Relaxed crystal structures

Cr2W5O13 (P-1), relaxed in r2SCAN+U:
{"group": "P-1", "cell": {"a": 5.615, "b": 7.285, "c": 11.711, "alpha": 82.41, "beta": 86.83, "gamma": 106.77}, "sites": [["W", "1a", 0, 0, 0], ["W", "1c", 0, 0.5, 0], ["W", "2i", 0.3957, 0.2441, 0.1514], ["W", "2i", 0.7847, 0.485, 0.309], ["W", "2i", 0.3938, 0.7427, 0.1553], ["W", "2i", 0.7869, 0.9922, 0.3048], ["Cr", "2i", 0.1951, 0.7021, 0.4548], ["Cr", "2i", 0.1909, 0.2046, 0.4502], ["O", "2i", 0.6366, 0.328, 0.0109], ["O", "2i", 0.0278, 0.5725, 0.1668], ["O", "2i", 0.4331, 0.8178, 0.3188], ["O", "2i", 0.8104, 0.0592, 0.4748], ["O", "2i", 0.2429, 0.086, 0.8597], ["O", "2i", 0.8451, 0.8579, 0.706], ["O", "2i", 0.4486, 0.6583, 0.5548], ["O", "2i", 0.1164, 0.2708, 0.0499], ["O", "2i", 0.5064, 0.5118, 0.2045], ["O", "2i", 0.8833, 0.7459, 0.3763], ["O", "2i", 0.7209, 0.0267, 0.8967], ["O", "2i", 0.316, 0.7778, 0.7508], ["O", "2i", 0.9302, 0.5634, 0.5889]]}

Lu7Cr5O18 (P21/c), relaxed in r2SCAN+U:
{"group": "P2_1/c", "cell": {"a": 15.693, "b": 5.56, "c": 9.222, "beta": 124.65}, "sites": [["Lu", "2a", 0, 0, 0], ["Cr", "2d", 0.5, 0, 0.5], ["Cr", "4e", 0.1724, 0.0016, 0.5008], ["Cr", "4e", 0.336, 0.0009, 0.0029], ["Lu", "4e", 0.0845, 0.5641, 0.2545], ["Lu", "4e", 0.4119, 0.5731, 0.2538], ["Lu", "4e", 0.7348, 0.5717, 0.2444], ["O", "4e", 0.1366, 0.9436, 0.2628], ["O", "4e", 0.4569, 0.9565, 0.2517], ["O", "4e", 0.7856, 0.9494, 0.2479], ["O", "4e", 0.9093, 0.7999, 0.0651], ["O", "4e", 0.2546, 0.8073, 0.0657], ["O", "4e", 0.5808, 0.8055, 0.0568], ["O", "4e", 0.0463, 0.8247, 0.4351], ["O", "4e", 0.3791, 0.8022, 0.4425], ["O", "4e", 0.7036, 0.8041, 0.4334]]}

Lu7Cr5O18 (P21/c), relaxed in r2SCAN+U:
{"group": "P2_1/c", "cell": {"a": 22.996, "b": 5.195, "c": 5.552, "beta": 90.56}, "sites": [["Lu", "2a", 0, 0, 0], ["Cr", "2b", 0.5, 0, 0], ["Cr", "4e", 0.1759, 0.0078, -0.0115], ["Cr", "4e", 0.3382, 0.0013, -0.0069], ["Lu", "4e", 0.0988, 0.9682, 0.5626], ["Lu", "4e", 0.2578, 0.0158, 0.4179], ["Lu", "4e", 0.4189, 0.98, 0.5692], ["O", "4e", 0.0935, 0.1376, 0.9349], ["O", "4e", 0.2571, 0.8847, 0.0341], ["O", "4e", 0.4192, 0.1195, 0.9517], ["O", "4e", 0.0369, 0.6858, 0.8063], ["O", "4e", 0.1593, 0.6902, 0.7936], ["O", "4e", 0.1962, 0.3123, 0.184], ["O", "4e", 0.3196, 0.3123, 0.1863], ["O", "4e", 0.3568, 0.6881, 0.8002], ["O", "4e", 0.4806, 0.6892, 0.804]]}

Lu7Cr5O18 (P21/m), relaxed in r2SCAN+U:
{"group": "P2_1/m", "cell": {"a": 16.653, "b": 7.59, "c": 5.238, "beta": 90.07}, "sites": [["Lu", "2a", 0, 0, 0], ["Cr", "2d", 0.5, 0, 0.5], ["Cr", "4f", 0.1713, 0.0003, 0.5012], ["Cr", "4f", 0.3366, -0.0002, -0.0015], ["Lu", "2e", 0.1973, 0.25, 0.9753], ["Lu", "2e", 0.522, 0.25, 0.9796], ["Lu", "2e", 0.8475, 0.25, 0.9801], ["Lu", "2e", 0.027, 0.25, 0.5171], ["Lu", "2e", 0.3591, 0.25, 0.5194], ["Lu", "2e", 0.6856, 0.25, 0.5204], ["O", "2e", 0.3237, 0.25, 0.1177], ["O", "2e", 0.6493, 0.25, 0.1187], ["O", "2e", 0.9735, 0.25, 0.15], ["O", "2e", 0.1539, 0.25, 0.3693], ["O", "2e", 0.4865, 0.25, 0.3822], ["O", "2e", 0.8109, 0.25, 0.3766], ["O", "4f", 0.2728, 0.0613, 0.6889], ["O", "4f", 0.5993, 0.0608, 0.6938], ["O", "4f", 0.9306, 0.0656, 0.669], ["O", "4f", 0.1099, 0.0693, 0.8031], ["O", "4f", 0.4358, 0.0606, 0.8071], ["O", "4f", 0.7639, 0.0604, 0.8101]]}

Lu5Cr3O12 (P21/c), relaxed in r2SCAN+U:
{"group": "P2_1/c", "cell": {"a": 15.502, "b": 5.212, "c": 5.577, "beta": 90.88}, "sites": [["Lu", "2a", 0, 0, 0], ["Cr", "2b", 0.5, 0, 0], ["Cr", "4e", 0.2599, 0.0081, -0.0083], ["Lu", "4e", 0.146, 0.9684, 0.5644], ["Lu", "4e", 0.3813, 0.0149, 0.4224], ["O", "4e", 0.1381, 0.1386, 0.9355], ["O", "4e", 0.3799, 0.8847, 0.0397], ["O", "4e", 0.0543, 0.6864, 0.8067], ["O", "4e", 0.2354, 0.6903, 0.7967], ["O", "4e", 0.2902, 0.3123, 0.1877], ["O", "4e", 0.4734, 0.3134, 0.1914]]}

Lu5Cr3O12 (Pmc21), relaxed in r2SCAN+U:
{"group": "Pmc2_1", "cell": {"a": 31, "b": 5.219, "c": 5.573}, "sites": [["Lu", "2a", 0, 0.7962, 0.44], ["O", "2a", 0, 0.5911, 0.0816], ["Lu", "4c", 0.0698, 0.7379, 0.0007], ["O", "4c", 0.098, 0.431, 0.8085], ["O", "4c", 0.0449, 0.0555, 0.2009], ["Lu", "4c", 0.1439, 0.7241, 0.5608], ["O", "4c", 0.1394, 0.884, 0.934], ["Cr", "4c", 0.2004, 0.7565, 0.9844], ["O", "4c", 0.1885, 0.4395, 0.7906], ["O", "4c", 0.2152, 0.0628, 0.1778], ["Lu", "4c", 0.261, 0.7649, 0.41], ["O", "4c", 0.2606, 0.6344, 0.0271], ["Cr", "4c", 0.3205, 0.7513, 0.9821], ["O", "4c", 0.3067, 0.0622, 0.176], ["O", "4c", 0.3343, 0.4382, 0.7887], ["Lu", "4c", 0.3802, 0.731, 0.5549], ["O", "4c", 0.3804, 0.8699, 0.9367], ["Cr", "4c", 0.4402, 0.7498, 0.9822], ["O", "4c", 0.4259, 0.4391, 0.7875], ["O", "4c", 0.4543, 0.0608, 0.1769], ["Lu", "2b", 0.5, 0.7696, 0.4098], ["O", "2b", 0.5, 0.6295, 0.0281]]}

Lu5Cr3O12 (P1), relaxed in r2SCAN+U:
{"group": "P1", "cell": {"a": 6.207, "b": 6.273, "c": 6.316, "alpha": 92.16, "beta": 92.09, "gamma": 92.55}, "sites": [["Cr", "1a", 0, 0, 0], ["Cr", "1a", 0.4823, 0.487, 0.5035], ["Cr", "1a", 0.2446, 0.4209, 0.9427], ["Lu", "1a", 0.9298, 0.2351, 0.428], ["Lu", "1a", 0.4166, 0.9219, 0.2453], ["Lu", "1a", 0.7502, 0.5657, 0.0653], ["Lu", "1a", 0.0547, 0.7398, 0.5806], ["Lu", "1a", 0.5586, 0.0607, 0.7554], ["O", "1a", 0.4048, 0.5552, 0.1982], ["O", "1a", 0.1826, 0.409, 0.6069], ["O", "1a", 0.5695, 0.1875, 0.4327], ["O", "1a", 0.5479, 0.4245, 0.809], ["O", "1a", 0.7882, 0.5616, 0.4188], ["O", "1a", 0.4094, 0.793, 0.5701], ["O", "1a", 0.2996, 0.1099, 0.9702], ["O", "1a", 0.9679, 0.3048, 0.0818], ["O", "1a", 0.0765, 0.9498, 0.3018], ["O", "1a", 0.6924, 0.9047, 0.04], ["O", "1a", 0.0586, 0.693, 0.9216], ["O", "1a", 0.9032, 0.0291, 0.7004]]}
